Relaxed structures from a DFT study of gaseous Ti(OEt)4; name: tetraethoxotitanium

They can include metastable forms and fragments. An ion may have rearranged or come apart. Learned potentials proposed many of the starting structures.

The neutral form of Ti(OEt)4 (8 C, 20 H, 4 O and 1 Ti atoms, singlet), relaxed in ωB97X-D3(BJ):
33
pbc="F F F"
Ti 0.065 -0.163 -0.354
C -1.423 -3.329 -0.679
C -0.168 -2.902 -1.426
O 0.512 -1.865 -0.75
H -1.17 -3.673 0.336
H -1.93 -4.153 -1.208
H -2.131 -2.489 -0.591
H 0.526 -3.755 -1.53
H -0.429 -2.565 -2.447
C -0.008 -1.306 2.789
C -1.328 -0.815 2.21
O -1.158 -0.167 0.969
H 0.685 -0.465 2.95
H 0.475 -2.022 2.105
H -0.171 -1.807 3.757
H -2.024 -1.663 2.075
H -1.812 -0.105 2.906
C 0.301 2.697 -2.493
C -0.462 1.443 -2.892
O -0.69 0.594 -1.792
H 1.282 2.435 -2.066
H 0.462 3.346 -3.368
H -0.264 3.267 -1.739
H -1.443 1.713 -3.324
H 0.094 0.887 -3.67
C 0.995 2.595 1.572
C 2.074 1.669 1.031
O 1.55 0.694 0.161
H 0.235 2.027 2.13
H 0.488 3.123 0.749
H 1.435 3.348 2.246
H 2.837 2.249 0.481
H 2.594 1.157 1.862

The cation of Ti(OEt)4 (8 C, 20 H, 4 O and 1 Ti atoms, charge +1, doublet), relaxed in ωB97X-D3(BJ):
33
pbc="F F F"
Ti -0.763 0.144 -0.046
C 0.363 -3.187 -0.184
C 0.481 -2.301 -1.41
O -0.021 -0.988 -1.15
H 0.945 -2.773 0.655
H 0.756 -4.19 -0.408
H -0.687 -3.289 0.13
H 1.53 -2.19 -1.73
H -0.093 -2.708 -2.257
C -0.333 -0.304 3.446
C -1.484 -0.973 2.721
O -1.468 -0.652 1.328
H -0.392 0.792 3.353
H 0.636 -0.642 3.043
H -0.364 -0.56 4.516
H -1.432 -2.07 2.801
H -2.458 -0.646 3.117
C -0.8 1.998 -2.851
C -2.182 1.768 -2.287
O -2.273 1.048 -1.13
H -0.299 1.04 -3.061
H -0.87 2.566 -3.791
H -0.186 2.577 -2.144
H -2.774 2.701 -2.102
H -2.888 1.252 -2.992
C 2.692 0.978 0.036
C 1.654 1.942 0.577
O 0.336 1.417 0.419
H 2.531 0.783 -1.036
H 2.655 0.019 0.577
H 3.7 1.401 0.162
H 1.802 2.138 1.651
H 1.687 2.909 0.048

The anion of Ti(OEt)4 (8 C, 20 H, 4 O and 1 Ti atoms, charge -1, doublet), relaxed in ωB97X-D3(BJ):
33
pbc="F F F"
Ti -0.726 -0.207 -0.389
C 0.365 2.292 1.987
C 0.088 2.492 0.496
O -0.933 1.665 0.032
H -0.546 2.485 2.578
H 0.685 1.253 2.163
H 1.163 2.97 2.343
H -0.181 3.558 0.318
H 1.036 2.314 -0.056
C 0.777 1.084 -2.984
C -0.141 -0.088 -3.341
O -0.892 -0.54 -2.262
H 1.483 0.786 -2.191
H 1.356 1.422 -3.862
H 0.183 1.929 -2.601
H -0.816 0.224 -4.169
H 0.482 -0.915 -3.751
C 1.96 -2.404 -1.179
C 1.602 -1.883 0.216
O 1.083 -0.59 0.184
H 1.062 -2.425 -1.817
H 2.386 -3.423 -1.133
H 2.698 -1.737 -1.656
H 0.883 -2.594 0.684
H 2.515 -1.908 0.852
C -2.677 -0.209 2.772
C -1.712 -1.227 2.165
O -1.806 -1.261 0.774
H -2.464 0.791 2.362
H -3.717 -0.469 2.514
H -2.586 -0.171 3.873
H -0.677 -0.982 2.492
H -1.934 -2.234 2.583
